Relaxed crystal structures

KBi2CuS4 (Cmc21), relaxed in PBE:
{"group": "Cmc2_1", "cell": {"a": 4.045, "b": 13.928, "c": 14.528}, "sites": [["K", "4a", 0, 0.112, 0], ["Bi", "4a", 0, 0.3498, 0.2121], ["Bi", "4a", 0, 0.3813, 0.8286], ["Cu", "4a", 0, 0.1459, 0.5324], ["S", "4a", 0, 0.0164, 0.783], ["S", "4a", 0, 0.2539, 0.3734], ["S", "4a", 0, 0.2669, 0.6458], ["S", "4a", 0, 0.4281, 0.0079]]}

CuSCN (P63mc), relaxed in PBE:
{"group": "P6_3mc", "cell": {"a": 3.857, "c": 10.965}, "sites": [["Cu", "2b", "1/3", "2/3", 0], ["N", "2b", "1/3", "2/3", 0.173], ["C", "2b", "1/3", "2/3", 0.2799], ["S", "2b", "1/3", "2/3", 0.4324]]}

CuB2PS2 (I-4m2), relaxed in PBE:
{"group": "I-4m2", "cell": {"a": 3.25, "c": 15.397}, "sites": [["Cu", "2a", 0, 0, 0], ["S", "4f", 0, 0.5, 0.1033], ["B", "4e", 0, 0, 0.3233], ["P", "2d", 0, 0.5, 0.75]]}

Cu2B3PS4 (P1), relaxed in PBE:
{"group": "P1", "cell": {"a": 5.763, "b": 5.988, "c": 4.854, "alpha": 65.88, "beta": 64.86, "gamma": 81.8}, "sites": [["Cu", "1a", 0, 0, 0], ["Cu", "1a", 0.5771, 0.7952, 0.8125], ["B", "1a", 0.1995, 0.5917, 0.6231], ["B", "1a", 0.7863, 0.4002, 0.3877], ["B", "1a", 0.3897, 0.2132, 0.2016], ["S", "1a", 0.289, 0.8997, 0.2288], ["S", "1a", 0.9111, 0.6653, 0.9609], ["P", "1a", 0.4904, 0.4759, 0.7467], ["S", "1a", 0.0905, 0.3235, 0.5156], ["S", "1a", 0.6683, 0.1322, 0.3491]]}

Cu2B2S3 (P31m), relaxed in PBE:
{"group": "P31m", "cell": {"a": 5.777, "c": 7.021}, "sites": [["Cu", "1a", 0, 0, 0.99], ["Cu", "3c", 0.2651, 0, 0.3046], ["B", "2b", "1/3", "2/3", 0.6379], ["B", "2b", "1/3", "2/3", 0.8812], ["S", "3c", 0.3812, 0, -0.0099], ["S", "3c", 0.5958, 0, 0.5123]]}
